Relaxed structures: P4/mmm MnPt(110) on I4/mmm Pt2Si(101)

2 cells of MnPt(110) on 2 of Pt2Si(101), with [1-10] along [010]; the film is strained by −1.5% and −2.2% in the plane and +2.0% along its normal. The learned potential PET-MAD placed the film on the substrate, for up to three pairs of terminations. DFT then relaxed up to 6 Å on each side of the interface, with the rest of the substrate held and the rest of the film rigid, and the same atoms of each slab alone.

The interface (12 Mn, 28 Pt and 8 Si atoms), relaxed in r2SCAN+rVV10:
48
Lattice="3.9379 0 0 0 7.1388 0 0 0 38.4" pbc="T T F"
Pt 1.966 1.586 7.542
Pt 3.935 5.156 7.542
Si 3.936 0.376 8.021
Si 1.967 3.946 8.021
Pt 3.936 2.788 8.982
Pt 1.967 6.358 8.982
Pt 3.937 0.417 10.558
Pt 1.968 3.987 10.558
Si 3.937 2.768 11.39
Si 1.968 6.337 11.39
Pt 1.969 1.553 12.195
Pt 0 5.122 12.195
Pt 0 2.639 13.837
Pt 1.969 6.208 13.837
Si 1.98 1.423 14.639
Si 3.926 4.993 14.639
Pt 0.017 0.216 15.48
Pt 1.952 3.786 15.48
Pt 1.991 1.42 17.026
Pt 3.914 4.989 17.026
Si 3.913 0.267 18.09
Si 1.991 3.836 18.089
Pt 0.021 2.615 18.501
Pt 1.945 6.183 18.5
Pt 0.913 0.592 20.585
Pt 1.033 4.165 20.59
Mn 2.878 2.366 20.732
Mn 3.005 5.935 20.738
Mn 0.96 2.392 22.639
Mn 0.983 5.962 22.64
Pt 2.936 0.612 22.723
Pt 2.945 4.18 22.724
Pt 0.974 0.597 24.728
Mn 2.94 2.385 24.735
Pt 0.97 4.167 24.729
Mn 2.941 5.954 24.735
Pt 2.941 0.599 26.767
Mn 0.972 2.383 26.767
Pt 2.941 4.168 26.767
Mn 0.972 5.953 26.767
Pt 0.972 0.599 28.805
Mn 2.941 2.383 28.805
Pt 0.972 4.168 28.805
Mn 2.941 5.953 28.805
Pt 2.941 0.599 30.843
Mn 0.972 2.383 30.843
Pt 2.941 4.168 30.843
Mn 0.972 5.953 30.843

The slab of I4/mmm Pt2Si(101) alone (16 Pt and 8 Si atoms), relaxed in r2SCAN+rVV10:
24
Lattice="3.9379 0 0 0 7.1388 0 0 0 24" pbc="T T F"
Pt 1.966 1.586 6.526
Pt 3.935 5.156 6.526
Si 3.936 0.376 7.005
Si 1.967 3.946 7.005
Pt 3.936 2.788 7.965
Pt 1.967 6.358 7.965
Pt 3.937 0.417 9.541
Pt 1.968 3.987 9.541
Si 3.937 2.768 10.373
Si 1.968 6.337 10.373
Pt 1.969 1.553 11.178
Pt 0 5.122 11.178
Pt 0 2.639 12.821
Pt 1.969 6.208 12.821
Si 1.969 1.427 13.639
Si 0 4.997 13.639
Pt 0 0.216 14.467
Pt 1.969 3.785 14.467
Pt 1.969 1.411 16.053
Pt 0 4.98 16.053
Si 0 0.24 16.984
Si 1.969 3.809 16.985
Pt 0 2.597 17.482
Pt 1.969 6.166 17.482

The strained slab of P4/mmm MnPt(110) alone (12 Mn and 12 Pt atoms), relaxed in r2SCAN+rVV10:
24
Lattice="3.9379 0 0 0 7.1388 0 0 0 24" pbc="T T F"
Mn 2.933 2.322 6.793
Mn 2.933 5.891 6.793
Pt 0.965 0.537 7.007
Pt 0.965 4.106 7.007
Mn 0.966 2.322 8.924
Mn 0.966 5.891 8.924
Pt 2.934 0.537 8.956
Pt 2.934 4.107 8.956
Pt 0.966 0.537 10.979
Mn 2.935 2.322 10.975
Pt 0.966 4.106 10.979
Mn 2.935 5.891 10.975
Pt 2.935 0.537 13.019
Mn 0.966 2.322 13.019
Pt 2.935 4.106 13.019
Mn 0.966 5.891 13.019
Pt 0.966 0.537 15.057
Mn 2.935 2.322 15.057
Pt 0.966 4.106 15.057
Mn 2.935 5.891 15.057
Pt 2.935 0.537 17.095
Mn 0.966 2.322 17.095
Pt 2.935 4.106 17.095
Mn 0.966 5.891 17.095
